Relaxed structures from a DFT study of the reaction BH3(g) → BH2* + H* (dissociative adsorption) at the two atoms of one dimer (bare Ge and bare Ge) on clean Ge(001)-2×1, strained by −3.0% in its plane

They can include metastable forms and reference structures, such as a clean host or a free molecule. Learned potentials proposed many of the starting structures, and made any amorphous part.

A slab (BGe112H35), relaxed in r2SCAN+rVV10 with the first 64 atoms held:
148
Lattice="15.5209 0 0 0 15.5209 0 0 0 25" pbc="T T F"
H 1.94 0.792 6
H 5.82 0.792 6
H 9.701 0.792 6
H 13.581 0.792 6
H 1.94 3.088 6
H 5.82 3.088 6
H 9.701 3.088 6
H 13.581 3.088 6
H 1.94 4.672 6
H 5.82 4.672 6
H 9.701 4.672 6
H 13.581 4.672 6
H 1.94 6.968 6
H 5.82 6.968 6
H 9.701 6.968 6
H 13.581 6.968 6
H 1.94 8.552 6
H 5.82 8.552 6
H 9.701 8.552 6
H 13.581 8.552 6
H 1.94 10.849 6
H 5.82 10.849 6
H 9.701 10.849 6
H 13.581 10.849 6
H 1.94 12.433 6
H 5.82 12.433 6
H 9.701 12.433 6
H 13.581 12.433 6
H 1.94 14.729 6
H 5.82 14.729 6
H 9.701 14.729 6
H 13.581 14.729 6
Ge 1.94 1.94 7.026
Ge 5.82 1.94 7.026
Ge 9.701 1.94 7.026
Ge 13.581 1.94 7.026
Ge 1.94 5.82 7.026
Ge 5.82 5.82 7.026
Ge 9.701 5.82 7.026
Ge 13.581 5.82 7.026
Ge 1.94 9.701 7.026
Ge 5.82 9.701 7.026
Ge 9.701 9.701 7.026
Ge 13.581 9.701 7.026
Ge 1.94 13.581 7.026
Ge 5.82 13.581 7.026
Ge 9.701 13.581 7.026
Ge 13.581 13.581 7.026
Ge 0 1.94 8.47
Ge 3.88 1.94 8.47
Ge 7.76 1.94 8.47
Ge 11.641 1.94 8.47
Ge 0 5.82 8.47
Ge 3.88 5.82 8.47
Ge 7.76 5.82 8.47
Ge 11.641 5.82 8.47
Ge 0 9.701 8.47
Ge 3.88 9.701 8.47
Ge 7.76 9.701 8.47
Ge 11.641 9.701 8.47
Ge 0 13.581 8.47
Ge 3.88 13.581 8.47
Ge 7.76 13.581 8.47
Ge 11.641 13.581 8.47
Ge 3.936 0 9.914
Ge 7.749 0 9.909
Ge 11.694 0 9.918
Ge 15.504 0 9.908
Ge 3.896 3.881 9.908
Ge 7.698 3.877 9.909
Ge 11.663 3.875 9.895
Ge 15.467 3.88 9.914
Ge 3.941 7.76 9.92
Ge 7.746 7.761 9.911
Ge 11.68 7.76 9.921
Ge 15.504 7.761 9.91
Ge 3.896 11.64 9.908
Ge 7.698 11.644 9.909
Ge 11.664 11.645 9.895
Ge 15.467 11.641 9.914
Ge 9.688 3.868 11.241
Ge 9.688 11.65 11.24
Ge 1.959 0.001 11.274
Ge 9.721 0 11.287
Ge 1.921 3.881 11.276
Ge 1.96 7.762 11.277
Ge 9.71 7.761 11.298
Ge 1.921 11.639 11.276
Ge 5.85 0 11.433
Ge 13.607 0 11.439
Ge 5.789 3.886 11.439
Ge 13.551 3.878 11.43
Ge 5.856 7.76 11.448
Ge 13.599 7.76 11.432
Ge 5.789 11.636 11.439
Ge 13.55 11.643 11.431
Ge 1.937 1.941 12.7
Ge 9.693 1.952 12.697
Ge 1.937 5.821 12.701
Ge 9.665 5.779 12.669
Ge 1.937 9.701 12.704
Ge 9.664 9.74 12.671
Ge 1.937 13.581 12.697
Ge 9.693 13.568 12.693
Ge 5.815 1.94 12.916
Ge 13.577 1.943 12.921
Ge 5.828 5.818 12.939
Ge 13.583 5.818 12.915
Ge 5.828 9.704 12.937
Ge 13.582 9.703 12.914
Ge 5.815 13.582 12.918
Ge 13.577 13.578 12.923
Ge 3.81 1.803 14.306
Ge 11.565 1.802 14.304
Ge 0.064 2.077 14.305
Ge 7.818 2.081 14.305
Ge 7.857 5.639 14.302
Ge 0.065 5.678 14.308
Ge 11.542 5.861 14.254
Ge 3.809 5.961 14.309
Ge 3.811 9.561 14.311
Ge 11.542 9.664 14.255
Ge 0.063 9.837 14.31
Ge 7.855 9.88 14.302
Ge 0.066 13.44 14.304
Ge 7.821 13.438 14.302
Ge 3.807 13.72 14.304
Ge 11.563 13.723 14.302
Ge 8.738 0 15.107
Ge 2.898 3.881 15.123
Ge 0.972 7.758 15.127
Ge 2.898 11.64 15.123
Ge 0.975 15.519 15.121
Ge 10.617 3.839 15.176
Ge 8.592 7.76 15.216
Ge 10.616 11.686 15.176
Ge 11.09 7.762 15.694
Ge 3.343 0 15.976
Ge 11.101 0.001 15.966
Ge 0.529 3.875 15.978
Ge 8.242 3.864 16.016
Ge 3.339 7.761 15.982
Ge 0.529 11.641 15.978
Ge 8.241 11.657 16.016
H 8.363 7.757 16.909
B 9.678 7.761 17.284
H 9.747 6.713 17.855
H 9.743 8.81 17.853

A slab (BGe112H35), relaxed in r2SCAN+rVV10 with the first 64 atoms held:
148
Lattice="15.5209 0 0 0 15.5209 0 0 0 25" pbc="T T F"
H 1.94 0.792 6
H 5.82 0.792 6
H 9.701 0.792 6
H 13.581 0.792 6
H 1.94 3.088 6
H 5.82 3.088 6
H 9.701 3.088 6
H 13.581 3.088 6
H 1.94 4.672 6
H 5.82 4.672 6
H 9.701 4.672 6
H 13.581 4.672 6
H 1.94 6.968 6
H 5.82 6.968 6
H 9.701 6.968 6
H 13.581 6.968 6
H 1.94 8.552 6
H 5.82 8.552 6
H 9.701 8.552 6
H 13.581 8.552 6
H 1.94 10.849 6
H 5.82 10.849 6
H 9.701 10.849 6
H 13.581 10.849 6
H 1.94 12.433 6
H 5.82 12.433 6
H 9.701 12.433 6
H 13.581 12.433 6
H 1.94 14.729 6
H 5.82 14.729 6
H 9.701 14.729 6
H 13.581 14.729 6
Ge 1.94 1.94 7.026
Ge 5.82 1.94 7.026
Ge 9.701 1.94 7.026
Ge 13.581 1.94 7.026
Ge 1.94 5.82 7.026
Ge 5.82 5.82 7.026
Ge 9.701 5.82 7.026
Ge 13.581 5.82 7.026
Ge 1.94 9.701 7.026
Ge 5.82 9.701 7.026
Ge 9.701 9.701 7.026
Ge 13.581 9.701 7.026
Ge 1.94 13.581 7.026
Ge 5.82 13.581 7.026
Ge 9.701 13.581 7.026
Ge 13.581 13.581 7.026
Ge 0 1.94 8.47
Ge 3.88 1.94 8.47
Ge 7.76 1.94 8.47
Ge 11.641 1.94 8.47
Ge 0 5.82 8.47
Ge 3.88 5.82 8.47
Ge 7.76 5.82 8.47
Ge 11.641 5.82 8.47
Ge 0 9.701 8.47
Ge 3.88 9.701 8.47
Ge 7.76 9.701 8.47
Ge 11.641 9.701 8.47
Ge 0 13.581 8.47
Ge 3.88 13.581 8.47
Ge 7.76 13.581 8.47
Ge 11.641 13.581 8.47
Ge 3.934 0 9.913
Ge 7.745 0 9.908
Ge 11.691 0 9.918
Ge 15.5 0 9.91
Ge 3.899 3.881 9.908
Ge 7.698 3.877 9.909
Ge 11.659 3.876 9.897
Ge 15.471 3.879 9.911
Ge 3.945 7.76 9.92
Ge 7.746 7.761 9.916
Ge 11.673 7.76 9.916
Ge 15.508 7.761 9.911
Ge 3.9 11.64 9.908
Ge 7.698 11.644 9.909
Ge 11.66 11.645 9.896
Ge 15.471 11.642 9.912
Ge 9.683 3.871 11.249
Ge 9.684 11.647 11.247
Ge 1.957 0.002 11.274
Ge 9.717 0 11.285
Ge 1.923 3.881 11.274
Ge 1.964 7.762 11.278
Ge 9.714 7.76 11.306
Ge 1.923 11.641 11.274
Ge 5.846 0 11.432
Ge 13.602 0 11.443
Ge 5.791 3.891 11.441
Ge 13.553 3.871 11.424
Ge 13.592 7.761 11.423
Ge 5.791 11.631 11.441
Ge 13.552 11.651 11.424
Ge 5.853 7.761 11.453
Ge 1.935 1.942 12.7
Ge 9.686 1.949 12.697
Ge 1.941 5.82 12.701
Ge 9.652 5.781 12.681
Ge 1.941 9.703 12.703
Ge 9.651 9.738 12.681
Ge 1.935 13.582 12.696
Ge 9.687 13.569 12.692
Ge 5.81 1.941 12.913
Ge 13.574 1.945 12.927
Ge 5.844 5.815 12.946
Ge 13.606 5.817 12.899
Ge 5.844 9.706 12.944
Ge 13.605 9.705 12.899
Ge 5.811 13.58 12.914
Ge 13.574 13.576 12.929
Ge 3.807 1.804 14.305
Ge 11.557 1.794 14.305
Ge 0.064 2.076 14.306
Ge 7.811 2.081 14.305
Ge 0.072 5.677 14.312
Ge 7.862 5.726 14.327
Ge 11.57 5.765 14.251
Ge 3.817 5.961 14.305
Ge 3.819 9.561 14.305
Ge 0.072 9.837 14.312
Ge 7.861 9.794 14.326
Ge 11.569 9.761 14.251
Ge 0.066 13.438 14.306
Ge 7.814 13.44 14.301
Ge 3.805 13.719 14.303
Ge 11.555 13.732 14.303
Ge 8.728 0 15.109
Ge 2.901 3.885 15.123
Ge 0.981 7.757 15.129
Ge 2.901 11.637 15.122
Ge 0.975 15.518 15.122
Ge 10.558 3.802 15.192
Ge 10.65 7.763 15.232
Ge 10.557 11.725 15.192
Ge 8.204 7.76 15.635
Ge 3.342 0 15.974
Ge 11.094 0.002 15.972
Ge 0.53 3.873 15.981
Ge 8.188 3.888 15.996
Ge 3.348 7.761 15.978
Ge 0.531 11.641 15.981
Ge 8.188 11.633 15.995
H 10.911 7.762 16.917
B 9.574 7.761 17.279
H 9.545 6.713 17.855
H 9.542 8.81 17.853

A slab (BGe112H35), relaxed in r2SCAN+rVV10 with the first 64 atoms held:
148
Lattice="15.5209 0 0 0 15.5209 0 0 0 25" pbc="T T F"
H 1.94 0.792 6
H 5.82 0.792 6
H 9.701 0.792 6
H 13.581 0.792 6
H 1.94 3.088 6
H 5.82 3.088 6
H 9.701 3.088 6
H 13.581 3.088 6
H 1.94 4.672 6
H 5.82 4.672 6
H 9.701 4.672 6
H 13.581 4.672 6
H 1.94 6.968 6
H 5.82 6.968 6
H 9.701 6.968 6
H 13.581 6.968 6
H 1.94 8.552 6
H 5.82 8.552 6
H 9.701 8.552 6
H 13.581 8.552 6
H 1.94 10.849 6
H 5.82 10.849 6
H 9.701 10.849 6
H 13.581 10.849 6
H 1.94 12.433 6
H 5.82 12.433 6
H 9.701 12.433 6
H 13.581 12.433 6
H 1.94 14.729 6
H 5.82 14.729 6
H 9.701 14.729 6
H 13.581 14.729 6
Ge 1.94 1.94 7.026
Ge 5.82 1.94 7.026
Ge 9.701 1.94 7.026
Ge 13.581 1.94 7.026
Ge 1.94 5.82 7.026
Ge 5.82 5.82 7.026
Ge 9.701 5.82 7.026
Ge 13.581 5.82 7.026
Ge 1.94 9.701 7.026
Ge 5.82 9.701 7.026
Ge 9.701 9.701 7.026
Ge 13.581 9.701 7.026
Ge 1.94 13.581 7.026
Ge 5.82 13.581 7.026
Ge 9.701 13.581 7.026
Ge 13.581 13.581 7.026
Ge 0 1.94 8.47
Ge 3.88 1.94 8.47
Ge 7.76 1.94 8.47
Ge 11.641 1.94 8.47
Ge 0 5.82 8.47
Ge 3.88 5.82 8.47
Ge 7.76 5.82 8.47
Ge 11.641 5.82 8.47
Ge 0 9.701 8.47
Ge 3.88 9.701 8.47
Ge 7.76 9.701 8.47
Ge 11.641 9.701 8.47
Ge 0 13.581 8.47
Ge 3.88 13.581 8.47
Ge 7.76 13.581 8.47
Ge 11.641 13.581 8.47
Ge 3.941 0 9.915
Ge 7.751 0 9.91
Ge 11.702 0 9.916
Ge 15.51 0 9.907
Ge 3.892 3.88 9.906
Ge 7.7 3.88 9.915
Ge 11.653 3.881 9.908
Ge 15.468 3.879 9.911
Ge 3.935 7.76 9.915
Ge 7.738 7.761 9.903
Ge 11.699 7.76 9.913
Ge 15.511 7.761 9.905
Ge 3.892 11.641 9.906
Ge 7.699 11.641 9.915
Ge 11.653 11.639 9.908
Ge 15.468 11.643 9.911
Ge 1.964 0.001 11.274
Ge 9.728 0 11.28
Ge 1.92 3.88 11.276
Ge 9.675 3.878 11.277
Ge 1.96 7.761 11.278
Ge 9.715 7.761 11.262
Ge 1.92 11.639 11.276
Ge 9.674 11.641 11.275
Ge 5.854 0 11.437
Ge 13.616 0 11.436
Ge 5.785 3.879 11.435
Ge 13.555 3.873 11.426
Ge 5.848 7.76 11.437
Ge 13.615 7.76 11.429
Ge 5.785 11.643 11.435
Ge 13.556 11.649 11.425
Ge 1.942 1.94 12.701
Ge 9.703 1.942 12.709
Ge 1.936 5.82 12.701
Ge 9.696 5.829 12.691
Ge 1.934 9.701 12.705
Ge 9.694 9.692 12.692
Ge 1.942 13.581 12.697
Ge 9.704 13.577 12.705
Ge 5.819 1.94 12.921
Ge 13.587 1.94 12.92
Ge 5.81 5.818 12.92
Ge 13.602 5.813 12.902
Ge 5.81 9.703 12.919
Ge 13.602 9.709 12.899
Ge 5.819 13.581 12.923
Ge 13.587 13.581 12.922
Ge 3.813 1.804 14.308
Ge 11.583 1.796 14.311
Ge 0.071 2.079 14.307
Ge 7.826 2.076 14.309
Ge 0.069 5.678 14.309
Ge 7.821 5.672 14.299
Ge 11.588 5.908 14.258
Ge 3.805 5.962 14.307
Ge 3.806 9.562 14.309
Ge 11.588 9.614 14.254
Ge 0.065 9.84 14.312
Ge 7.818 9.85 14.301
Ge 0.073 13.439 14.305
Ge 7.829 13.444 14.306
Ge 3.811 13.72 14.306
Ge 11.581 13.725 14.309
Ge 0.98 -0.001 15.122
Ge 8.742 0 15.125
Ge 2.897 3.881 15.124
Ge 10.663 3.865 15.134
Ge 0.96 7.759 15.137
Ge 8.666 7.761 15.144
Ge 2.896 11.642 15.123
Ge 10.665 11.655 15.135
Ge 11.096 7.764 15.789
Ge 3.347 0.001 15.978
Ge 11.11 0 15.98
Ge 0.528 3.879 15.984
Ge 8.291 3.879 15.982
Ge 3.339 7.761 15.984
Ge 0.527 11.64 15.984
Ge 8.292 11.642 15.983
H 13.286 7.775 17.062
B 12.183 7.81 17.578
H 11.888 8.868 18.075
H 11.864 6.811 18.172
